Relaxed structures: amorphous Sb33Ge32Te35

A learned potential made each cell by melting and quenching, and DFT then relaxed it at 0 K.

A cell of the glass, with its volume free (Ge31Sb32Te34), relaxed in r2SCAN+rVV10:
97
Lattice="14.4102 0 0 0 14.4102 0 0 0 14.4102" pbc="T T T"
Ge 4.859 4.572 0.072
Sb 10.764 6.946 0.149
Te 4.904 13.573 0.079
Sb 4.273 10.721 0.245
Te 13.8 4.333 0.429
Te 6.74 8.237 0.676
Ge 9.158 4.946 0.923
Sb 2.631 0.437 1.436
Ge 10.42 2.879 1.502
Sb 12.034 12.113 1.542
Sb 8.569 0.962 1.655
Te 3.08 3.412 1.698
Ge 6.721 4.81 1.74
Sb 10.15 9.831 1.916
Te 2.879 7.112 2.039
Sb 13.331 6.786 2.426
Te 6.779 12.373 2.92
Te 1.007 12.409 3.1
Ge 5.173 6.356 3.22
Sb 6.759 2.621 3.283
Te 0.136 1.497 3.371
Te 8.976 6.614 3.498
Sb 3.199 10.619 3.457
Ge 1.178 7.348 4.047
Te 12.027 9.027 4.02
Sb 10.963 13.328 4.021
Sb 10.984 2.765 4.082
Ge 12.54 4.932 4.237
Sb 8.995 11.236 4.208
Te 3.948 0.391 4.399
Te 5.951 8.579 4.468
Sb 8.589 4.135 4.944
Ge 0.069 3.564 4.953
Sb 4.944 12.236 5.102
Ge 1.35 14.209 5.102
Te 4.377 4.594 5.237
Ge 1.781 5.292 5.274
Ge 2.111 9.229 5.498
Ge 10.081 7.769 5.587
Sb 12.89 11.865 5.726
Ge 11.8 6.061 6.279
Sb 9.311 0.495 6.526
Ge 4.233 8.357 6.464
Ge 9.006 9.883 6.704
Sb 13.674 7.8 6.903
Sb 13.53 0.039 7.114
Te 7.445 6.5 7.327
Ge 4.837 6.133 7.423
Te 1.392 10.958 7.433
Te 7.752 12.719 7.375
Sb 5.251 0.27 7.52
Te 7.306 2.319 7.456
Sb 14.205 2.961 7.537
Ge 11.167 10.833 7.551
Te 1.062 5.807 7.825
Te 2.936 2.183 7.852
Te 11.484 4.045 7.919
Te 5.125 10.092 8.183
Te 11.05 0.513 8.824
Ge 7.544 8.924 8.801
Ge 12.173 8.921 8.841
Ge 9.163 5.327 9.122
Sb 0.674 13.351 9.285
Ge 10.912 12.342 9.515
Sb 3.959 5.351 9.86
Sb 1.68 9.102 9.939
Te 4.627 13.638 10.096
Sb 5.775 3.116 10.249
Te 10.305 7.588 10.181
Sb 8.495 11.401 10.29
Sb 2.295 1.128 10.453
Ge 13.617 9.856 10.63
Ge 13.8 5.876 10.812
Te 14.356 3.219 10.946
Ge 7.562 4.946 11.036
Sb 6.038 7.115 11.027
Sb 13.067 12.451 11.169
Ge 2.518 11.346 11.305
Te 8.451 0.585 11.359
Ge 6.771 12.906 11.824
Te 4.934 10.278 11.906
Te 10.926 3.193 12.124
Te 1.594 6.891 12.18
Sb 4.629 2.47 12.849
Ge 12.298 5.442 12.878
Sb 8.578 8.022 12.923
Te 12.781 9.108 13.012
Ge 8.646 4.129 13.069
Te 9.152 10.771 13.066
Ge 1.417 3.222 13.317
Sb 4.525 7.154 13.534
Te 0.787 0.608 13.607
Sb 7.391 1.857 13.573
Te 1.498 10.914 13.87
Te 10.774 13.698 14.015
Ge 12.14 1.877 14.3
Ge 0.594 8.333 14.268

A cell of the glass, with its volume free (Ge33Sb34Te36), relaxed in r2SCAN+rVV10:
103
Lattice="14.7821 0 0 0 14.7821 0 0 0 14.7821" pbc="T T T"
Te 7.754 13.35 0.118
Ge 10.507 12.813 0.208
Te 4.355 14.727 0.356
Ge 0.158 5.729 0.48
Te 5.179 4.146 0.8
Sb 8.84 7.792 0.879
Sb 11.82 0.291 1.124
Te 5.537 10.154 1.13
Sb 12.23 10.648 1.177
Ge 3.41 12.03 1.198
Te 12.445 4.913 1.378
Te 0.344 13.541 1.445
Te 9.555 1.897 1.547
Sb 13.97 8.24 1.828
Sb 3.805 6.402 1.94
Ge 3.836 1.869 2.151
Te 1.642 9.565 2.376
Ge 10.047 9.661 2.402
Te 1.4 5.114 2.804
Sb 8.241 11.546 2.99
Ge 6.855 3.761 3.057
Ge 13.438 12.193 3.053
Sb 1.617 0.497 3.351
Te 6.146 1.019 3.491
Ge 11.923 14.074 3.65
Te 9.182 6.097 3.942
Sb 4.836 13.049 4.11
Ge 14.549 2.201 4.328
Ge 12.919 7.771 4.302
Ge 10.509 8.321 4.407
Sb 0.729 11.221 4.489
Ge 9.91 12.935 4.537
Sb 13.203 5.11 4.56
Te 4.958 4.635 4.702
Te 5.654 8.595 4.665
Ge 7.521 10.355 5.268
Ge 13.115 0.489 5.441
Ge 4.304 1.906 5.471
Sb 9.377 2.53 5.49
Ge 10.751 4.822 5.651
Ge 14.435 9.11 5.705
Sb 2.829 14.121 5.699
Sb 3.769 10.092 6.146
Te 11.358 11.445 6.136
Te 8.221 14.275 6.162
Sb 1.452 2.911 6.367
Te 1.569 7.352 6.389
Ge 6.657 5.841 6.473
Sb 5.971 12.084 6.61
Sb 9.583 9.321 6.68
Ge 11.316 1.319 6.89
Ge 7.515 3.491 7.241
Sb 14.493 5.102 7.151
Sb 14.53 13.769 7.229
Te 5.675 1.672 7.731
Te 10.704 6.137 7.958
Te 13.886 10.101 8.075
Te 4.491 6.077 8.248
Ge 4.47 8.691 8.318
Sb 10.145 14.101 8.313
Sb 0.294 1.462 8.616
Te 12.557 2.911 8.554
Sb 1.947 11.802 8.781
Ge 0.648 8.064 8.887
Ge 13.054 6.846 9.349
Te 6.698 9.655 9.298
Te 4.263 13.215 9.492
Sb 8.703 3.803 9.637
Sb 7.59 6.959 9.627
Te 12.995 13.408 9.655
Ge 9.368 1.205 10.092
Te 2.619 3.018 10.2
Te 2.699 9.316 10.231
Te 11.435 8.945 10.436
Sb 1.656 5.655 10.452
Te 6.999 0.44 10.881
Sb 8.907 11.842 11.025
Ge 0.41 12.633 10.959
Sb 6.27 3.274 11.166
Te 13.789 5.331 11.43
Ge 9.382 7.644 11.459
Ge 0.009 2.299 11.614
Te 6.021 6.349 11.953
Ge 4.414 13.292 12.124
Sb 10.298 5.251 12.2
Ge 10.476 0.716 12.312
Sb 11.153 12.895 12.404
Te 1.208 14.775 12.427
Ge 6.748 12.277 12.634
Ge 3.777 0.877 12.693
Te 14.645 9.038 12.785
Sb 3.115 4.691 12.887
Ge 12.05 9.314 13.147
Sb 5.927 9.76 13.164
Te 12.401 2.122 13.261
Sb 8.779 9.533 13.314
Te 2.803 11.393 13.347
Ge 0.006 11.656 13.29
Sb 7.715 4.505 13.447
Sb 8.27 1.213 13.898
Te 1.028 3.159 14.144
Te 2.799 7.265 14.25
Sb 11.238 6.814 14.426

A cell of the glass, with its volume free (Ge31Sb32Te34), relaxed in r2SCAN+rVV10:
97
Lattice="14.4838 0 0 0 14.4838 0 0 0 14.4838" pbc="T T T"
Sb 10.5 14.246 0.136
Te 3.145 10.31 0.166
Sb 2.035 6.542 0.47
Sb 13.589 11.773 0.471
Sb 12.579 1.657 0.776
Te 10.429 6.994 0.893
Ge 7.189 12.609 1.249
Ge 2.183 2.67 1.319
Te 7.079 5.083 1.374
Sb 9.372 10.973 1.444
Te 8.119 0.659 1.579
Te 14.119 9.319 1.835
Te 1.165 13.246 1.784
Sb 10.759 3.629 2.429
Ge 4.696 5.784 2.352
Sb 13.102 5.413 2.458
Te 4.265 1.635 2.645
Ge 11.117 8.596 2.95
Sb 11.095 12.737 2.922
Sb 1.312 4.427 3.109
Te 8.314 8.726 3.089
Te 5.755 11.637 3.313
Sb 13.132 0.566 3.534
Sb 8.631 5.375 3.712
Sb 1.56 9.98 3.93
Ge 4.875 3.876 4.014
Sb 9.148 14.474 4.282
Te 5.095 7.706 4.404
Sb 3.669 13.502 4.547
Ge 0.394 2.391 4.557
Sb 11.048 2.092 4.85
Te 7.259 3.12 4.91
Ge 11.786 11.126 4.994
Te 11.585 6.96 5.111
Te 0.882 7.5 5.116
Ge 14.216 11.178 5.492
Sb 7.549 11.777 5.607
Ge 14.299 13.647 5.584
Ge 8.4 9.29 5.65
Ge 3.242 6.83 6.07
Te 1.819 0.802 6.155
Ge 10.777 9.186 6.167
Te 5.598 0.244 6.259
Te 3.612 4.251 6.346
Te 13.773 3.786 6.478
Te 3.247 11.327 6.521
Sb 6.999 7.199 6.57
Sb 10.539 12.905 6.649
Ge 12.768 14.065 7.426
Sb 9.177 2.982 7.678
Ge 14.063 10.382 7.842
Ge 12.993 1.931 8.178
Te 9.712 6.377 8.223
Ge 3.475 8.116 8.233
Ge 7.01 11.23 8.189
Te 8.178 0.396 8.402
Ge 5.893 8.979 8.374
Ge 11.739 9.621 8.386
Sb 4.845 12.847 8.422
Sb 14.126 6.292 8.92
Ge 1.034 8.65 8.931
Sb 6.699 3.672 9.045
Sb 10.21 11.663 9.35
Sb 13.465 12.418 9.476
Te 1.638 13.626 9.459
Ge 11.76 7.452 9.595
Sb 11.212 3.169 9.744
Ge 0.215 1.371 9.936
Te 4.054 6.091 9.859
Te 2.194 3.011 10.144
Ge 7.996 5.756 10.122
Sb 10.453 0.494 10.378
Ge 6.248 7.497 10.418
Te 4.216 10.919 10.806
Ge 5.58 0.255 10.921
Sb 0.961 5.249 11.356
Te 0.328 9.176 11.53
Sb 8.999 9.511 11.608
Te 6.602 2.661 11.681
Ge 10.728 7.425 11.845
Ge 2.561 12.662 11.819
Te 13.153 0.35 11.851
Te 7.643 13.234 11.958
Te 9.387 5.193 12.256
Te 11.061 11.258 12.345
Ge 8.974 1.104 12.578
Sb 3.137 8.232 12.694
Te 13.451 3.796 12.798
Te 5.931 7.335 13.067
Ge 1.097 11.168 13.172
Te 3.91 14.449 13.166
Ge 5.825 11.907 13.576
Sb 12.51 8 13.765
Te 3.316 4.226 14.004
Sb 7.474 9.569 14.013
Sb 0.833 0.842 14.302
Ge 13.945 5.811 14.406

A cell of the glass, with its volume free (Ge33Sb34Te36), relaxed in r2SCAN+rVV10:
103
Lattice="14.7832 0 0 0 14.7832 0 0 0 14.7832" pbc="T T T"
Ge 4.061 6.008 0.063
Te 1.422 5.823 0.167
Sb 0.189 14.012 0.389
Sb 9.638 4.464 0.482
Sb 8.939 7.293 0.547
Te 4.555 8.403 0.994
Te 10.217 13.176 1.16
Sb 5.11 3.915 1.394
Sb 12.61 4.364 1.384
Ge 12.282 10.817 1.363
Te 2.997 12.326 1.544
Te 1.58 1.675 1.79
Te 13.688 8.493 2.148
Sb 8.171 0.102 2.247
Te 12.101 1.732 2.194
Sb 6.939 12.234 2.255
Sb 6.866 7.865 2.483
Sb 3.792 0.059 2.693
Te 13.819 12.587 3.168
Sb 7.187 4.899 3.272
Sb 9.126 10.567 3.282
Te 2.889 5.068 3.433
Sb 11.019 7.595 3.843
Sb 14.546 5.12 3.9
Ge 14.384 10.131 4.171
Ge 3.071 11.898 4.163
Te 6.27 2.399 4.645
Ge 11.833 13.916 4.555
Te 5.648 12.475 4.761
Te 11.801 5.099 4.883
Ge 2.194 14.19 4.853
Ge 3.529 2.748 5.022
Ge 1.96 9.802 5.118
Ge 10.737 11.728 5.166
Te 0.184 2.748 5.386
Ge 10.027 1.992 5.497
Ge 6.468 6.14 5.504
Te 4.734 8.168 5.492
Sb 7.444 10.078 5.558
Ge 2.864 6.337 5.699
Sb 12.271 9.601 5.779
Sb 0.337 7.191 5.94
Te 8.783 7.42 5.953
Te 8.432 14.566 6.124
Te 4.002 0.27 6.784
Te 13.462 14.321 6.762
Te 1.268 11.579 6.964
Ge 11.805 1.807 7.337
Sb 9.096 11.937 7.267
Te 9.295 3.803 7.404
Te 3.355 4.314 7.368
Ge 13.705 3.502 7.586
Ge 5.934 4.931 7.611
Ge 6.959 2.683 7.995
Ge 14.201 5.929 8.141
Ge 13.384 10.104 8.306
Te 11.738 6.709 8.407
Sb 12.189 12.576 8.62
Sb 6.404 14.642 8.779
Sb 5.748 11.67 8.874
Sb 2.272 14.654 8.992
Ge 8.745 6.645 9.132
Te 6.123 7.083 9.117
Te 2.572 7.975 9.079
Te 9.196 9.388 9.198
Ge 1.054 10.293 9.306
Sb 0.566 2.363 9.412
Sb 10.938 0.998 9.719
Ge 11.706 8.953 9.881
Te 3.288 11.861 10.228
Ge 0.668 6.47 10.252
Te 4.352 1.032 10.553
Te 14.206 13.234 10.564
Te 7.096 3.234 10.692
Te 8.696 13.423 10.819
Sb 2.053 4.291 10.996
Sb 13.427 1.143 11.183
Ge 4.183 8.589 11.251
Ge 9.45 2.454 11.447
Sb 7.129 11.02 11.384
Ge 9.075 6.54 11.62
Sb 12.681 4.697 11.787
Sb 14.57 8.54 11.783
Ge 10.941 8.135 12.175
Te 4.934 6.015 12.315
Sb 11.65 12.075 12.268
Ge 10.159 4.539 12.606
Ge 8.922 0.434 12.813
Te 1.734 14.699 12.81
Ge 3.013 11.882 12.968
Sb 7.223 7.769 13.059
Te 2.245 8.978 13.145
Ge 1.147 3.707 13.451
Te 5.6 12.016 13.55
Sb 12.938 6.96 13.554
Ge 11.017 14.284 13.736
Te 10.104 10.14 13.762
Ge 13.523 3.217 13.866
Te 13.906 11.425 13.986
Sb 3.082 2.036 14.23
Sb 7.12 3.422 14.168
Sb 6.811 0.587 14.471
Ge 12.912 0.896 14.578

A cell of the glass, with its volume free (Ge31Sb32Te34), relaxed in r2SCAN+rVV10:
97
Lattice="14.4956 0 0 0 14.4956 0 0 0 14.4956" pbc="T T T"
Te 1.016 8.203 0.084
Sb 5.224 11.712 0.121
Sb 4.826 3.533 0.286
Te 8.639 3.832 0.398
Te 5.066 7.77 0.398
Ge 10.575 0.957 0.559
Ge 2.132 4.138 0.573
Te 2.535 12.577 0.707
Sb 6.679 14.223 0.748
Te 11.959 8.977 0.943
Te 0.864 1.796 1.034
Ge 3.079 0.547 1.289
Te 12.621 13.608 1.455
Ge 9.463 9.411 1.615
Te 12.385 5.298 2.066
Ge 5.08 9.803 2.17
Sb 8.165 7.117 2.272
Sb 3.561 5.909 2.613
Sb 1.217 7.503 2.807
Ge 8.082 1.53 2.953
Sb 0.822 11.511 3.022
Te 8.998 11.443 3.231
Ge 2.737 9.654 3.315
Te 10.727 2.099 3.484
Te 4.35 0.796 3.616
Sb 10.557 6.492 3.911
Te 2.117 3.905 3.962
Sb 11.36 12.859 3.967
Te 7.024 3.906 4.057
Sb 6.781 8.815 4.215
Te 12.941 10.425 4.499
Sb 1.166 0.767 4.716
Ge 9.605 4.094 4.842
Sb 4.805 6.897 5.089
Sb 4.487 12.797 5.127
Te 7.762 14.356 5.106
Ge 1.795 12.74 5.206
Sb 13.486 7.048 5.41
Ge 3.226 8.955 5.677
Te 13.145 0.577 5.993
Te 13.756 4.249 5.959
Ge 5.892 3.437 6.381
Te 8.429 7.04 6.432
Sb 3.246 3.996 6.523
Ge 2.59 1.427 6.895
Ge 6.54 1.104 7.041
Te 1.193 8.055 7.103
Sb 8.251 11.202 7.193
Ge 9.762 3.865 7.372
Sb 13.53 10.324 7.427
Te 10.978 12.087 7.359
Ge 4.449 14.35 7.386
Sb 4.559 10.5 7.479
Ge 0.944 12.233 7.481
Te 10.359 1.324 7.824
Ge 12.009 4.742 7.846
Te 11.977 7.345 7.845
Sb 6.302 5.656 7.883
Ge 14.084 14.158 8.272
Sb 8.685 8.8 8.687
Ge 8.061 0.678 8.93
Te 1.178 1.596 9.078
Sb 5.737 8.41 9.1
Ge 8.12 4.211 9.235
Te 3.258 6.255 9.257
Sb 2.541 11.265 9.428
Ge 8.247 12.743 9.421
Ge 4.15 13.445 9.8
Te 12.971 4.013 10.125
Ge 10.656 12.464 10.081
Sb 4.833 2.859 10.259
Ge 12.534 14.149 10.276
Ge 13.712 10.181 10.536
Sb 11.13 1.952 10.824
Ge 7.357 2.145 10.849
Te 9.335 5.781 10.995
Te 14.393 7.598 10.961
Te 11.01 10.061 11.147
Sb 6.324 12.524 11.242
Ge 5.96 9.771 11.342
Sb 3.207 0.845 11.58
Sb 2.762 7.015 11.887
Sb 5.2 4.877 12.299
Te 3.567 10.041 12.347
Te 14.2 13.975 12.294
Ge 7.839 4.12 12.416
Te 1.179 4.477 12.549
Ge 7.409 0.169 12.642
Te 9.956 13.968 12.72
Sb 0.048 11.213 12.934
Sb 7.283 8.157 13.12
Ge 13.862 6.403 13.373
Te 12.397 2.486 13.591
Ge 4.7 1.015 13.98
Sb 11.177 5.047 14.027
Te 8.322 10.593 14.046
Sb 11.834 11.374 13.953

A cell of the glass, with its volume free (Ge33Sb34Te36), relaxed in r2SCAN+rVV10:
103
Lattice="14.8154 0 0 0 14.8154 0 0 0 14.8154" pbc="T T T"
Te 13.751 6.676 0.102
Ge 10.327 14.453 0.234
Sb 9.678 7.087 0.284
Sb 0.522 3.288 0.446
Te 9.695 11.837 0.621
Te 14.244 10.803 0.743
Te 12.874 14.422 0.725
Te 5.522 6.236 0.758
Sb 5.4 10.143 0.777
Ge 7.917 5.202 0.946
Ge 3.857 14.378 0.991
Ge 7.069 12.248 1.102
Ge 12.485 8.794 1.253
Ge 11.434 3.253 1.384
Sb 9.341 1.637 1.778
Sb 4.838 3.264 1.842
Te 3.381 11.859 1.87
Ge 13.415 1.92 1.986
Sb 11.205 5.745 2.466
Sb 2.25 6.702 2.472
Sb 2.167 3.76 2.832
Sb 1.012 10.026 3.095
Te 1.328 14.302 3.084
Te 5.064 0.674 3.161
Te 8.369 8.841 3.278
Ge 5.79 9.339 3.281
Ge 9.716 11.352 3.433
Sb 8.587 5.259 3.554
Te 7.534 12.978 3.602
Te 11.298 14.162 3.883
Te 13.409 8.616 3.979
Ge 8.959 2.712 4.212
Te 14.069 4.433 4.238
Sb 4.365 7.326 4.347
Sb 5.597 4.308 4.461
Ge 0.417 6.76 4.506
Sb 14.627 12.333 4.507
Sb 13.146 1.312 4.624
Ge 3.294 14.079 4.947
Sb 5.215 11.279 5.073
Sb 6.799 1.904 5.602
Ge 11.043 2.739 5.557
Te 3.002 9.43 5.758
Sb 3.03 4.192 5.92
Ge 8.907 8.48 6.018
Sb 11.361 5.354 6.131
Te 2.257 1.468 6.254
Sb 9.959 13.672 6.466
Te 1.533 12.442 6.703
Te 7.148 6.482 6.922
Te 7.412 10.589 6.883
Ge 13.862 4.508 7.044
Te 0.482 6.882 7.123
Sb 12.549 12.569 7.211
Ge 10.285 1.324 7.43
Te 5.563 14.14 7.665
Sb 14.016 0.138 7.884
Ge 8.254 2.644 7.89
Te 11.448 9.034 7.92
Te 5.006 3.797 8.103
Ge 3.98 1.285 8.272
Sb 9.445 5.209 8.321
Ge 5.986 8.61 8.291
Ge 11.893 1.083 9.247
Te 3.888 11.041 9.323
Te 8.965 13.032 9.33
Te 14.756 10.406 9.533
Te 1.311 3.601 9.6
Ge 10.076 7.571 9.61
Ge 12.024 11.172 9.562
Te 3.434 7.255 9.822
Te 12.032 3.587 10.02
Ge 7.737 8.258 10.104
Ge 0.602 14.43 10.103
Ge 2.385 1.293 10.153
Te 7.011 2.057 10.158
Ge 6.623 14.166 10.201
Ge 3.606 4.689 10.274
Ge 1.698 12.185 10.406
Te 14.064 6.698 10.719
Sb 11.219 13.909 10.933
Te 7.271 6.014 11.418
Ge 11.61 7.195 11.566
Ge 14.439 9.042 11.799
Te 7.803 10.225 11.813
Sb 4.963 10.91 11.947
Sb 13.899 3.192 12.223
Sb 14.022 0.295 12.31
Sb 3.715 1.223 12.429
Sb 3.986 8.211 12.445
Sb 9.427 2.953 12.467
Sb 9.172 0.101 12.666
Sb 4.506 4.001 12.742
Te 12.016 9.586 12.707
Te 1.951 12.016 13.018
Ge 6.606 7.747 13.425
Te 2.175 5.289 13.495
Ge 11.517 5.867 13.649
Ge 11.678 3.409 13.767
Sb 1.429 9.295 13.815
Sb 1.513 0.699 14.212
Te 6.079 14.011 14.297
Sb 7.523 2.802 14.663
